Relaxed point defects in ZnGaON (Pmc21)

Each is one defect in a periodic cell, named by the atoms that it adds and removes. Nearby atoms may have rearranged, and its site needn't be the most stable one. Unless it was free, the lattice is the bulk crystal's, which may come from another functional.

Ga in place of one O atom (Ga17N16O15Zn16, charge +1), relaxed in r2SCAN:
64
Lattice="-6.406 5.5924 5.1996 -6.406 5.5924 -5.1996 -6.406 -5.5924 5.1996" pbc="T T T"
O -8.027 3.648 -3.34
O -4.804 3.655 -3.325
Zn -6.412 4.752 -2.639
Zn -9.521 4.813 -2.529
O -11.21 1.949 -0.8
O -7.991 1.951 -0.748
O -4.805 1.962 -0.735
N -6.428 4.541 -0.664
O -11.21 7.522 -0.735
N -9.586 4.603 -0.592
Zn -9.601 0.828 -0.146
Ga -11.211 3.764 -0.142
Ga -4.805 3.763 -0.084
Ga -11.212 9.33 -0.057
Zn -6.419 0.918 0.006
Zn -3.191 0.918 0.006
Ga -8.037 3.713 -0.047
Zn -12.768 6.468 0.016
Zn -9.653 6.467 0.017
N -12.868 0.966 1.802
N -9.548 0.965 1.799
O -11.211 3.634 1.78
O -4.804 3.662 1.836
O -7.99 -1.944 1.858
O -14.395 3.657 1.878
O -8.03 3.657 1.878
N -6.407 1.051 1.971
N -3.199 1.052 1.972
N -12.802 6.607 1.977
N -9.617 6.606 1.979
O -4.805 -1.783 2.132
Ga -11.207 1.741 2.276
Ga -14.381 1.837 2.499
Ga -8.036 1.837 2.498
Ga -4.804 1.855 2.53
Ga -11.21 7.442 2.535
Ga -14.378 7.455 2.544
Zn -9.603 -0.839 2.561
Zn -16.021 4.688 2.613
Zn -12.753 4.719 2.596
Zn -9.67 4.718 2.599
Zn -6.402 4.686 2.614
Zn -6.494 -0.779 2.671
O -8.024 -3.643 4.453
N -9.587 -1.053 4.536
O -14.375 1.935 4.453
O -8.048 1.934 4.453
N -6.43 -0.989 4.608
Ga -11.208 1.925 4.577
N -16.013 4.515 4.555
N -6.411 4.515 4.556
N -12.8 4.623 4.585
N -9.624 4.622 4.588
Zn -6.412 -4.765 5.055
Ga -14.393 3.76 5.133
Ga -8.029 3.759 5.134
Ga -7.977 -1.881 5.152
Zn -13.164 0.637 5.375
Zn -9.255 0.635 5.376
Ga -11.214 4.055 5.452
N -12.84 0.999 7.233
N -9.583 1.003 7.233
Ga -11.213 1.898 7.647
Ga -14.448 1.863 7.744

Ga in place of one O atom (Ga17N16O15Zn16, charge +3), loosely relaxed in r2SCAN:
64
Lattice="-6.406 5.5924 5.1996 -6.406 5.5924 -5.1996 -6.406 -5.5924 5.1996" pbc="T T T"
O -8.006 3.647 -3.314
O -4.802 3.642 -3.305
Zn -6.417 4.651 -2.634
O -7.973 1.97 -0.672
O -4.805 1.951 -0.712
N -9.533 4.673 -0.681
O -11.211 7.535 -0.722
O -11.215 2.041 -0.557
N -6.374 4.626 -0.63
Ga -11.212 4.073 -0.242
Zn -9.39 0.751 -0.042
Zn -6.355 0.845 0.022
Zn -3.249 0.849 0.025
Ga -4.803 3.737 -0.024
Ga -8.005 3.786 -0.048
Zn -12.822 6.516 0.029
Zn -9.606 6.514 0.031
Ga -11.207 9.319 -0.033
Ga -11.194 2.027 1.406
O -11.207 3.836 1.697
O -8.014 -1.942 1.886
O -4.804 -1.942 1.92
O -14.388 3.654 1.882
O -8.03 3.656 1.876
O -4.807 3.655 1.893
N -6.433 1.052 1.973
N -3.17 1.053 1.977
N -12.819 6.62 1.998
N -9.6 6.624 1.999
N -9.721 1.044 2.076
N -12.678 1.056 2.101
Ga -4.803 1.834 2.546
Zn -9.602 -0.931 2.589
Zn -6.451 -0.817 2.563
Zn -3.16 -0.817 2.562
Ga -14.39 1.864 2.569
Ga -8.026 1.864 2.567
Zn -16.017 4.689 2.645
Zn -12.812 4.752 2.613
Zn -9.605 4.755 2.614
Ga -14.389 7.447 2.594
Ga -11.211 7.417 2.556
Zn -6.403 4.679 2.658
Ga -11.267 1.147 3.705
O -8.041 -3.621 4.54
N -6.481 -0.916 4.519
O -14.365 1.921 4.5
O -8.057 1.928 4.495
N -9.634 -0.976 4.582
N -15.998 4.521 4.614
N -12.797 4.542 4.579
N -9.621 4.547 4.581
N -6.417 4.529 4.629
Zn -6.591 -4.816 5.122
Ga -8.007 -1.802 5.16
Ga -14.389 3.713 5.158
Ga -8.029 3.718 5.158
Ga -11.208 3.79 5.199
Zn -9.459 0.804 5.41
Zn -13.009 0.777 5.457
N -9.607 1.016 7.322
N -12.821 1.013 7.351
Ga -14.444 1.867 7.806
Ga -11.21 1.858 7.822

Ga in place of one O atom (Ga17N16O15Zn16, charge +5), loosely relaxed in r2SCAN:
64
Lattice="-6.406 5.5924 5.1996 -6.406 5.5924 -5.1996 -6.406 -5.5924 5.1996" pbc="T T T"
O -8.131 3.607 -3.347
O -4.804 3.69 -3.289
Zn -6.585 4.541 -2.779
Zn -9.598 4.809 -2.599
O -7.996 2.008 -0.668
O -4.804 1.957 -0.701
N -9.538 4.7 -0.654
N -6.284 4.693 -0.708
O -11.211 7.562 -0.722
O -11.213 2.026 -0.495
Ga -11.211 4.036 -0.211
Zn -9.472 0.817 -0.055
Ga -8.013 3.809 -0.052
Zn -6.401 0.889 0.014
Zn -3.207 0.889 0.015
Ga -4.806 3.679 0.035
Zn -12.795 6.545 0.038
Zn -9.627 6.545 0.038
Ga -11.21 9.343 -0.041
Ga -11.211 2.06 1.603
O -11.21 3.862 1.731
O -7.884 -1.985 1.853
O -4.805 -1.924 1.945
O -14.405 3.659 1.86
O -8.018 3.658 1.861
O -4.804 3.662 1.913
N -6.437 1.063 1.967
N -3.169 1.062 1.968
N -12.824 6.665 2.002
N -9.598 6.665 2.002
N -12.669 0.989 2.169
N -9.749 0.988 2.162
Zn -9.429 -1.052 2.422
Zn -6.416 -0.782 2.6
Ga -4.804 1.832 2.556
Ga -14.39 1.862 2.579
Ga -8.029 1.861 2.578
Zn -12.818 4.789 2.595
Zn -9.604 4.79 2.596
Ga -14.413 7.433 2.605
Ga -11.211 7.439 2.568
Zn -16.018 4.684 2.68
Zn -6.404 4.682 2.68
Ga -11.211 0.258 3.478
O -8.022 -3.583 4.531
N -9.732 -0.898 4.492
N -6.476 -0.891 4.545
O -14.361 1.941 4.495
O -8.061 1.941 4.493
N -12.801 4.587 4.554
N -9.619 4.586 4.555
N -15.988 4.56 4.658
N -6.432 4.56 4.659
Zn -6.543 -4.773 5.138
Ga -8.001 -1.782 5.147
Ga -14.364 3.733 5.13
Ga -8.056 3.733 5.13
Ga -11.211 4.057 5.287
Zn -13.09 0.782 5.447
Zn -9.333 0.785 5.446
N -12.799 0.996 7.32
N -9.623 0.997 7.318
Ga -14.415 1.841 7.804
Ga -11.211 1.866 7.82

Ga in place of one O atom (Ga17N16O15Zn16, charge -1), loosely relaxed in r2SCAN:
64
Lattice="-6.406 5.5924 5.1996 -6.406 5.5924 -5.1996 -6.406 -5.5924 5.1996" pbc="T T T"
O -8.027 3.652 -3.343
O -4.804 3.663 -3.303
Zn -9.554 4.807 -2.591
Zn -6.412 4.775 -2.614
O -11.209 1.972 -0.836
O -8.056 1.939 -0.746
O -4.806 1.932 -0.727
N -6.469 4.406 -0.672
O -11.21 7.506 -0.711
N -9.585 4.624 -0.639
Ga -11.21 3.791 -0.191
Zn -9.636 0.816 -0.15
Ga -4.807 3.74 -0.095
Zn -6.452 0.973 0.046
Zn -3.158 0.972 0.047
Ga -8.082 3.693 -0.044
Zn -9.592 6.474 0.007
Ga -11.212 9.306 -0.028
O -11.21 3.721 1.713
N -12.835 0.983 1.806
N -9.579 0.981 1.8
O -4.805 3.669 1.844
O -7.989 -1.943 1.857
O -14.366 3.658 1.888
O -8.056 3.658 1.887
O -4.806 -1.767 2.039
N -6.421 1.094 2.011
N -3.185 1.095 2.012
N -12.799 6.636 1.961
N -9.619 6.635 1.964
Ga -11.205 1.857 2.345
Ga -14.344 1.838 2.536
Ga -8.073 1.837 2.533
Ga -11.21 7.446 2.545
Ga -14.382 7.453 2.544
Zn -9.601 -0.815 2.586
Zn -6.465 -0.786 2.61
Ga -4.804 1.87 2.559
Zn -16.008 4.677 2.638
Zn -12.748 4.749 2.612
Zn -9.672 4.748 2.616
Zn -6.415 4.676 2.64
O -7.956 -3.656 4.46
N -9.547 -1.195 4.525
O -14.303 1.922 4.48
O -8.118 1.922 4.478
N -6.43 -0.968 4.563
Ga -11.208 1.816 4.602
N -16.019 4.483 4.577
N -6.405 4.485 4.579
N -9.569 4.748 4.59
N -12.858 4.751 4.586
Zn -6.374 -4.777 5.056
Ga -14.363 3.763 5.131
Ga -8.06 3.763 5.13
Ga -7.932 -1.901 5.158
Zn -6.427 0.884 5.204
Ga -11.217 3.975 5.222
Zn -12.957 0.537 5.395
Zn -9.471 0.527 5.393
N -12.858 0.978 7.284
N -9.564 0.98 7.281
Ga -11.212 1.908 7.565
Ga -14.442 1.861 7.748

Ga in place of one O atom (Ga17N16O15Zn16, charge -3), loosely relaxed in r2SCAN:
64
Lattice="-6.406 5.5924 5.1996 -6.406 5.5924 -5.1996 -6.406 -5.5924 5.1996" pbc="T T T"
O -8.026 3.637 -3.333
O -4.807 3.665 -3.285
Zn -9.566 4.788 -2.598
Zn -6.421 4.795 -2.582
O -11.211 1.95 -0.883
O -8.053 1.961 -0.742
O -4.808 1.979 -0.699
O -11.206 7.51 -0.708
N -6.482 4.435 -0.641
N -9.599 4.607 -0.638
Zn -9.639 0.82 -0.189
Ga -11.21 3.737 -0.207
Ga -4.804 3.819 -0.077
Ga -8.074 3.713 -0.03
Zn -12.77 6.444 0.036
Zn -9.64 6.447 0.034
Ga -11.212 9.31 -0.017
Zn -6.46 1 0.057
Zn -3.155 1.005 0.053
O -11.215 3.694 1.704
N -12.858 0.965 1.755
N -9.586 0.97 1.761
O -7.996 -1.957 1.866
O -14.352 3.638 1.894
O -8.073 3.642 1.894
O -4.807 3.655 1.857
O -4.808 -1.789 2.03
N -6.431 1.082 2.013
N -3.199 1.082 2.011
N -12.778 6.62 1.992
N -9.639 6.62 1.989
Ga -11.229 1.813 2.379
Ga -14.383 7.429 2.547
Zn -9.6 -0.791 2.62
Zn -6.458 -0.805 2.603
Ga -14.344 1.816 2.554
Ga -8.099 1.82 2.565
Ga -4.815 1.858 2.567
Zn -15.995 4.644 2.647
Zn -12.738 4.722 2.633
Zn -9.683 4.72 2.631
Zn -6.43 4.655 2.638
Ga -11.208 7.457 2.583
O -7.959 -3.636 4.454
O -14.541 1.946 4.463
O -7.858 1.95 4.472
N -9.529 -1.169 4.558
N -6.413 -0.986 4.562
Ga -11.18 1.821 4.617
N -16.023 4.484 4.593
N -6.396 4.488 4.585
N -12.877 4.789 4.6
N -9.543 4.796 4.598
Zn -6.376 -4.774 5.007
Ga -14.359 3.75 5.13
Ga -8.061 3.751 5.127
Ga -7.934 -1.884 5.167
Ga -11.209 3.965 5.182
Zn -12.969 0.714 5.275
Zn -9.42 0.697 5.302
N -12.885 0.925 7.289
N -9.53 0.916 7.316
Ga -11.206 1.847 7.433
Ga -14.439 1.835 7.744

Ga in place of one O atom (Ga17N16O15Zn16, charge +2, atomic moments summing to 0.7 μB), loosely relaxed in r2SCAN:
64
Lattice="-6.406 5.5924 5.1996 -6.406 5.5924 -5.1996 -6.406 -5.5924 5.1996" pbc="T T T"
O -4.803 3.649 -3.303
O -7.995 3.659 -3.314
Zn -6.409 4.675 -2.6
O -7.977 1.963 -0.681
O -4.805 1.965 -0.713
N -9.541 4.673 -0.688
O -11.211 7.535 -0.715
O -11.215 2.038 -0.556
N -6.42 4.586 -0.597
Ga -11.213 4.053 -0.253
Zn -9.401 0.754 -0.051
Zn -6.346 0.846 0.03
Zn -3.261 0.844 0.031
Ga -8.032 3.766 -0.034
Ga -4.804 3.756 -0.03
Zn -12.825 6.511 0.027
Zn -9.601 6.51 0.03
Ga -11.209 9.323 -0.029
Ga -11.196 2.024 1.431
O -11.208 3.843 1.691
O -8.022 -1.932 1.885
O -4.806 -1.926 1.94
O -14.376 3.667 1.895
O -8.042 3.67 1.891
O -4.806 3.667 1.894
N -12.712 1.06 2.048
N -9.685 1.054 2.025
N -6.428 1.067 1.983
N -3.175 1.067 1.983
N -12.818 6.628 1.993
N -9.602 6.629 1.996
Zn -6.438 -0.814 2.547
Zn -3.175 -0.815 2.547
Zn -9.607 -0.908 2.608
Ga -4.802 1.848 2.552
Ga -14.39 1.873 2.565
Ga -8.024 1.875 2.564
Zn -16.012 4.694 2.643
Zn -12.799 4.765 2.641
Zn -9.621 4.766 2.644
Ga -11.211 7.427 2.558
Ga -14.387 7.46 2.591
Zn -6.408 4.69 2.652
Ga -11.241 1.081 3.718
O -8.037 -3.633 4.528
N -6.476 -0.918 4.512
O -14.369 1.927 4.497
O -8.056 1.931 4.496
N -9.591 -1.017 4.605
N -16.001 4.516 4.608
N -6.419 4.52 4.619
N -12.788 4.568 4.6
N -9.639 4.564 4.602
Zn -6.588 -4.824 5.131
Ga -11.216 3.626 5.142
Ga -7.981 -1.827 5.17
Ga -14.375 3.73 5.152
Ga -8.047 3.733 5.153
Zn -12.994 0.778 5.434
Zn -9.45 0.784 5.409
N -12.821 1.02 7.338
N -9.604 1.021 7.322
Ga -14.443 1.873 7.8
Ga -11.21 1.875 7.807

Ga in place of one O atom (Ga17N16O15Zn16, charge +4, atomic moments summing to 0.7 μB), loosely relaxed in r2SCAN:
64
Lattice="-6.406 5.5924 5.1996 -6.406 5.5924 -5.1996 -6.406 -5.5924 5.1996" pbc="T T T"
O -8.053 3.63 -3.331
O -4.804 3.637 -3.32
Zn -6.477 4.585 -2.716
Zn -9.573 4.792 -2.619
O -7.983 2 -0.668
O -4.804 1.957 -0.711
N -9.54 4.682 -0.669
N -6.321 4.672 -0.676
O -11.21 7.547 -0.727
O -11.21 2.026 -0.513
Ga -11.211 4.032 -0.22
Zn -9.461 0.807 -0.052
Ga -8.002 3.813 -0.056
Ga -11.21 9.332 -0.052
Zn -6.386 0.873 0.016
Zn -3.221 0.872 0.017
Ga -4.805 3.703 0.007
Zn -12.805 6.525 0.03
Zn -9.616 6.524 0.03
Ga -11.211 2.041 1.563
O -11.21 3.848 1.723
O -7.964 -1.963 1.868
O -4.805 -1.931 1.944
O -14.404 3.658 1.863
O -8.019 3.657 1.862
O -4.805 3.657 1.9
N -6.436 1.056 1.968
N -3.173 1.056 1.969
N -12.824 6.634 1.998
N -9.596 6.634 1.998
N -12.695 1.005 2.111
N -9.727 1.004 2.11
Zn -9.539 -1.007 2.486
Ga -4.805 1.828 2.549
Zn -6.443 -0.801 2.58
Ga -14.392 1.862 2.569
Ga -8.029 1.86 2.567
Zn -12.82 4.766 2.603
Zn -9.599 4.766 2.606
Ga -14.394 7.446 2.605
Ga -11.21 7.413 2.555
Zn -16.017 4.688 2.658
Zn -6.406 4.687 2.659
Ga -11.212 0.603 3.676
O -8.034 -3.592 4.532
N -9.693 -0.921 4.525
N -6.474 -0.909 4.53
O -14.371 1.937 4.493
O -8.05 1.936 4.492
N -15.997 4.555 4.631
N -12.803 4.564 4.568
N -9.618 4.562 4.57
N -6.424 4.555 4.632
Zn -6.554 -4.784 5.146
Ga -8.011 -1.779 5.144
Ga -14.386 3.73 5.142
Ga -8.032 3.728 5.143
Ga -11.211 3.945 5.259
Zn -13.026 0.832 5.444
Zn -9.397 0.832 5.443
N -12.81 1.012 7.334
N -9.612 1.013 7.333
Ga -14.433 1.853 7.805
Ga -11.211 1.863 7.833

Ga in place of one O atom (Ga17N16O15Zn16, charge -2, atomic moments summing to 0.7 μB), loosely relaxed in r2SCAN:
64
Lattice="-6.406 5.5924 5.1996 -6.406 5.5924 -5.1996 -6.406 -5.5924 5.1996" pbc="T T T"
O -8.024 3.645 -3.339
O -4.805 3.667 -3.294
Zn -9.56 4.795 -2.593
Zn -6.415 4.789 -2.597
O -11.21 1.964 -0.863
O -8.052 1.946 -0.741
O -4.805 1.958 -0.712
N -6.479 4.416 -0.658
O -11.21 7.511 -0.711
N -9.592 4.614 -0.636
Zn -9.641 0.824 -0.167
Ga -11.211 3.766 -0.199
Ga -4.806 3.786 -0.086
Zn -6.45 0.978 0.047
Zn -3.159 0.98 0.047
Ga -8.078 3.7 -0.036
Zn -12.801 6.464 0.018
Zn -9.621 6.461 0.02
Ga -11.21 9.311 -0.023
O -11.211 3.703 1.71
N -12.845 0.979 1.785
N -9.578 0.98 1.786
O -7.994 -1.949 1.862
O -14.361 3.649 1.892
O -8.063 3.648 1.892
O -4.804 3.664 1.851
O -4.806 -1.781 2.035
N -6.419 1.084 2.008
N -3.192 1.085 2.008
N -12.787 6.628 1.976
N -9.633 6.627 1.978
Ga -11.213 1.836 2.373
Ga -14.348 1.828 2.543
Ga -8.074 1.827 2.543
Ga -14.38 7.442 2.549
Zn -9.601 -0.802 2.604
Zn -6.457 -0.798 2.607
Ga -4.806 1.866 2.561
Zn -16.001 4.667 2.639
Zn -12.743 4.734 2.621
Zn -9.678 4.734 2.622
Zn -6.421 4.668 2.638
Ga -11.21 7.455 2.567
O -7.962 -3.646 4.46
N -9.537 -1.177 4.543
O -14.445 1.935 4.471
O -7.976 1.937 4.472
N -6.423 -0.977 4.564
Ga -11.209 1.794 4.623
N -16.022 4.492 4.584
N -6.396 4.493 4.582
N -12.864 4.759 4.592
N -9.555 4.762 4.592
Zn -6.373 -4.768 5.033
Ga -14.368 3.76 5.13
Ga -8.051 3.762 5.129
Ga -7.936 -1.891 5.164
Ga -11.209 3.956 5.199
Zn -12.985 0.624 5.331
Zn -9.436 0.622 5.338
N -12.878 0.95 7.288
N -9.543 0.951 7.294
Ga -11.212 1.874 7.494
Ga -14.445 1.848 7.749

Ga in place of one N atom (Ga17N15O16Zn16, charge +2), loosely relaxed in r2SCAN:
64
Lattice="-6.406 5.5924 5.1996 -6.406 5.5924 -5.1996 -6.406 -5.5924 5.1996" pbc="T T T"
O -4.697 3.539 -3.229
O -8.023 3.616 -3.189
Zn -9.65 4.77 -2.558
Zn -6.316 4.151 -2.326
O -11.185 1.966 -0.775
O -7.995 1.943 -0.707
O -4.816 1.949 -0.726
O -11.282 7.647 -0.677
N -9.645 4.578 -0.607
N -6.409 4.585 -0.455
Zn -9.652 6.469 -0.055
Zn -9.584 0.882 0.047
Zn -6.406 0.855 0.038
Zn -3.231 0.883 0.037
Ga -11.234 3.748 -0.03
Ga -8.089 3.726 -0.046
Ga -4.721 3.729 -0.039
Zn -12.808 6.453 0.032
Ga -11.181 9.405 0.058
N -12.804 10.444 0.054
Ga -12.792 0.607 1.5
O -8.004 -1.898 1.811
O -4.806 -1.892 1.838
O -11.217 3.567 1.9
O -14.47 3.672 1.865
O -7.994 3.674 1.899
O -4.813 3.673 1.9
N -9.614 6.523 1.912
N -9.425 1.028 1.999
N -6.399 1.02 1.992
N -3.367 1.018 1.999
Zn -6.403 4.777 2.049
N -12.813 6.568 1.999
Ga -14.578 1.839 2.449
Zn -9.548 -0.824 2.623
Zn -6.404 -0.844 2.61
Ga -11.028 1.747 2.583
Ga -7.913 1.882 2.612
Ga -4.88 1.873 2.607
Zn -16.025 4.747 2.632
Zn -12.816 4.674 2.591
Zn -9.602 4.698 2.632
Ga -14.414 7.348 2.578
Ga -11.18 7.292 2.558
O -8.098 -3.588 4.357
O -14.429 1.962 4.433
O -11.187 1.959 4.505
O -7.933 2.063 4.534
N -9.596 -0.974 4.581
N -6.405 -1.004 4.583
N -16.041 4.617 4.589
N -12.808 4.598 4.558
N -9.58 4.61 4.595
Ga -8.006 -1.814 5.131
Zn -12.826 0.953 5.124
Ga -14.417 3.794 5.083
Ga -11.206 3.8 5.112
Zn -9.55 0.887 5.199
Ga -8.029 3.822 5.279
N -9.594 1 7.156
N -12.815 1.111 7.27
Ga -14.538 1.932 7.611
Ga -11.109 1.94 7.668
Zn -12.869 0.887 9.383

Ga in place of one N atom (Ga17N15O16Zn16, charge +4), loosely relaxed in r2SCAN:
64
Lattice="-6.406 5.5924 5.1996 -6.406 5.5924 -5.1996 -6.406 -5.5924 5.1996" pbc="T T T"
O -8.047 3.607 -3.236
O -4.761 3.607 -3.236
Zn -9.632 4.74 -2.553
Zn -6.403 4.069 -2.285
O -11.185 1.964 -0.769
O -8.012 1.944 -0.711
O -4.798 1.943 -0.712
O -11.245 7.607 -0.709
N -9.635 4.594 -0.606
N -6.404 4.573 -0.442
Ga -11.235 3.767 -0.071
Zn -9.613 0.877 -0.01
Zn -6.405 0.871 0.013
Zn -3.197 0.877 -0.01
Ga -8.097 3.722 -0.036
Ga -4.711 3.72 -0.035
Zn -12.811 6.456 0.022
Zn -9.667 6.451 0.002
Ga -11.168 9.356 0.027
Ga -12.808 0.463 1.351
O -8.009 -1.881 1.852
O -4.801 -1.881 1.852
O -8.028 3.638 1.902
O -4.78 3.636 1.902
O -14.394 3.657 1.878
O -11.226 3.657 1.879
N -9.607 6.585 1.948
N -9.597 1.002 1.972
N -6.404 1.01 1.974
N -3.211 1.002 1.972
N -12.811 6.627 1.982
Zn -6.404 4.708 2.054
Zn -9.583 -0.852 2.647
Zn -6.404 -0.844 2.628
Ga -7.965 1.839 2.577
Ga -4.843 1.837 2.577
Zn -16.037 4.759 2.634
Zn -12.811 4.767 2.605
Zn -9.582 4.759 2.634
Ga -14.433 7.342 2.57
Ga -11.189 7.341 2.569
Ga -14.638 2.004 2.659
Ga -10.981 2.005 2.66
O -8.032 -3.628 4.43
O -14.397 1.974 4.505
O -11.223 1.974 4.505
O -7.971 2.014 4.491
N -9.58 -0.999 4.593
N -6.404 -0.992 4.584
N -16.032 4.596 4.587
N -12.81 4.613 4.555
N -9.589 4.596 4.587
Ga -7.98 -1.826 5.128
Ga -14.401 3.842 5.141
Ga -11.219 3.84 5.141
N -6.404 4.804 5.143
Zn -12.811 0.921 5.182
Zn -9.547 0.858 5.202
Ga -8.046 3.764 5.227
N -9.607 0.993 7.148
N -12.809 1.077 7.269
Ga -14.512 1.947 7.655
Ga -11.108 1.948 7.656
Zn -12.812 0.83 9.287

Ga in place of one N atom (Ga17N15O16Zn16, charge -2), loosely relaxed in r2SCAN:
64
Lattice="-6.406 5.5924 5.1996 -6.406 5.5924 -5.1996 -6.406 -5.5924 5.1996" pbc="T T T"
Zn -9.532 4.784 -2.602
Zn -6.404 4.43 -2.481
O -11.143 1.994 -0.88
O -8.022 1.91 -0.723
O -4.787 1.909 -0.723
O -11.239 7.526 -0.686
N -9.607 4.557 -0.644
N -6.403 4.493 -0.495
Ga -11.207 3.728 -0.051
Zn -6.405 0.87 0.01
Ga -8.041 3.716 -0.043
Ga -4.766 3.716 -0.043
Zn -9.643 6.415 -0.004
Ga -11.247 9.363 -0.045
Zn -9.69 0.908 0.067
Zn -3.12 0.907 0.067
Zn -12.811 6.433 0.061
Ga -12.809 0.842 1.821
O -8.008 -1.868 1.877
O -4.801 -1.866 1.878
O -8.023 3.645 1.877
O -4.785 3.645 1.877
O -14.536 3.79 1.88
O -11.087 3.789 1.878
O -14.483 9.102 1.86
O -11.138 9.103 1.861
N -6.404 1.008 1.976
N -9.467 1.057 2.013
N -3.342 1.057 2.013
N -12.81 6.554 2.026
N -9.589 6.577 1.951
Zn -6.404 4.751 2.427
Zn -9.681 -0.81 2.596
Zn -6.405 -0.843 2.646
Ga -14.581 1.944 2.607
Ga -11.039 1.942 2.61
Ga -7.929 1.868 2.591
Ga -4.88 1.868 2.592
Zn -12.809 4.637 2.594
Ga -14.436 7.337 2.554
Ga -11.185 7.337 2.554
Zn -16.096 4.772 2.667
Zn -9.525 4.77 2.665
O -8.073 -3.6 4.32
N -6.404 4.47 4.372
O -7.977 1.934 4.513
N -9.607 -1.035 4.555
N -6.405 -1.022 4.609
O -14.531 2.019 4.595
O -11.088 2.019 4.599
N -16.055 4.629 4.625
N -12.81 4.59 4.579
N -9.565 4.628 4.624
Zn -6.405 -4.745 4.796
Zn -12.809 0.892 5.005
Ga -8.009 -1.865 5.149
Zn -9.57 0.821 5.197
Ga -14.436 3.83 5.162
Ga -11.184 3.83 5.163
Ga -7.967 3.77 5.154
N -12.81 1.065 7.074
N -9.626 0.986 7.15
Ga -14.427 1.892 7.61
Ga -11.193 1.893 7.61

Ga in place of one N atom (Ga17N15O16Zn16, charge +3, atomic moments summing to 0.7 μB), loosely relaxed in r2SCAN:
64
Lattice="-6.406 5.5924 5.1996 -6.406 5.5924 -5.1996 -6.406 -5.5924 5.1996" pbc="T T T"
O -8.075 3.583 -3.227
O -4.751 3.594 -3.218
Zn -9.654 4.754 -2.561
Zn -6.422 4.091 -2.323
O -11.161 1.982 -0.785
O -7.999 1.947 -0.718
O -4.808 1.946 -0.713
O -11.265 7.639 -0.688
N -9.627 4.604 -0.607
N -6.404 4.584 -0.472
Ga -11.223 3.775 -0.059
Zn -9.598 0.878 0.014
Zn -6.404 0.862 0.029
Zn -3.209 0.877 0.014
Ga -8.087 3.726 -0.04
Ga -4.721 3.727 -0.045
Zn -12.81 6.459 0.026
Zn -9.663 6.475 -0.018
N -12.81 10.435 0.014
Ga -11.176 9.392 0.054
Ga -12.801 0.56 1.439
O -8.005 -1.895 1.838
O -4.806 -1.897 1.836
O -14.413 3.629 1.884
O -11.202 3.641 1.882
O -8.008 3.656 1.898
O -4.801 3.655 1.896
N -9.612 6.574 1.939
N -9.495 1.012 1.983
N -6.403 1.013 1.987
N -3.31 1.01 1.983
N -12.809 6.599 1.989
Zn -6.405 4.73 2.083
Zn -9.563 -0.837 2.64
Zn -6.405 -0.849 2.618
Ga -14.601 1.882 2.585
Ga -11.013 1.894 2.579
Ga -7.94 1.86 2.595
Ga -4.865 1.86 2.594
Zn -16.025 4.733 2.624
Zn -12.811 4.723 2.601
Zn -9.598 4.739 2.625
Ga -14.432 7.324 2.567
Ga -11.191 7.332 2.572
O -8.047 -3.615 4.418
O -14.411 1.964 4.483
O -11.213 1.963 4.477
O -7.95 2.045 4.51
N -9.583 -0.992 4.593
N -6.405 -0.996 4.585
N -16.035 4.604 4.585
N -12.811 4.605 4.559
N -9.586 4.603 4.584
Ga -7.989 -1.822 5.143
Ga -14.408 3.813 5.116
Ga -11.212 3.812 5.114
Zn -12.812 0.931 5.171
Zn -9.552 0.882 5.177
Ga -8.038 3.799 5.249
N -9.604 0.974 7.135
N -12.81 1.08 7.284
Ga -14.519 1.938 7.654
Ga -11.1 1.936 7.652
Zn -12.807 0.863 9.338

Ga in place of one N atom (Ga17N15O16Zn16, charge +1, atomic moments summing to 0.7 μB), loosely relaxed in r2SCAN:
64
Lattice="-6.406 5.5924 5.1996 -6.406 5.5924 -5.1996 -6.406 -5.5924 5.1996" pbc="T T T"
O -4.727 3.55 -3.263
O -8.019 3.597 -3.245
Zn -9.606 4.743 -2.566
Zn -6.312 4.395 -2.328
O -11.089 2.01 -0.828
O -7.991 1.953 -0.705
O -4.82 1.953 -0.711
O -11.271 7.611 -0.676
N -9.604 4.582 -0.602
N -6.4 4.575 -0.419
Zn -9.641 6.469 -0.055
Zn -9.582 0.876 0.039
Zn -6.405 0.857 0.032
Zn -3.227 0.872 0.037
Ga -8.04 3.74 -0.003
Ga -4.762 3.737 0.013
Ga -11.202 3.763 -0.036
Zn -12.809 6.438 0.046
Ga -11.187 9.391 0.03
Ga -12.833 0.596 1.42
O -8.002 -1.912 1.806
O -4.801 -1.897 1.821
O -11.188 3.6 1.892
O -14.476 3.676 1.877
O -7.981 3.668 1.946
N -9.635 6.544 1.913
N -9.439 0.997 2
N -6.409 1.008 1.992
N -3.377 1 2.003
O -4.826 3.672 1.955
N -12.813 6.56 2.006
Ga -14.586 1.828 2.447
Ga -11.059 1.742 2.519
Zn -6.406 4.725 2.507
Zn -9.578 -0.86 2.625
Zn -6.403 -0.858 2.607
Ga -7.934 1.861 2.604
Ga -4.884 1.859 2.607
Zn -12.813 4.672 2.588
Zn -9.61 4.714 2.623
Zn -16.027 4.763 2.633
Ga -11.205 7.338 2.566
Ga -14.404 7.376 2.573
Zn -6.433 -4.511 4.284
O -8.166 -3.558 4.339
O -14.404 1.95 4.427
O -11.214 1.948 4.467
O -7.942 2.023 4.524
N -9.623 -0.987 4.594
N -6.403 -1.025 4.584
N -16.03 4.606 4.588
N -12.807 4.598 4.554
N -9.585 4.6 4.587
N -6.4 4.784 4.896
Ga -8.023 -1.808 5.145
Ga -14.41 3.782 5.075
Ga -11.207 3.787 5.09
Zn -12.816 0.904 5.21
Zn -9.565 0.886 5.171
Ga -8.017 3.801 5.238
N -9.58 1.002 7.132
N -12.813 1.076 7.306
Ga -14.534 1.912 7.607
Ga -11.105 1.928 7.629
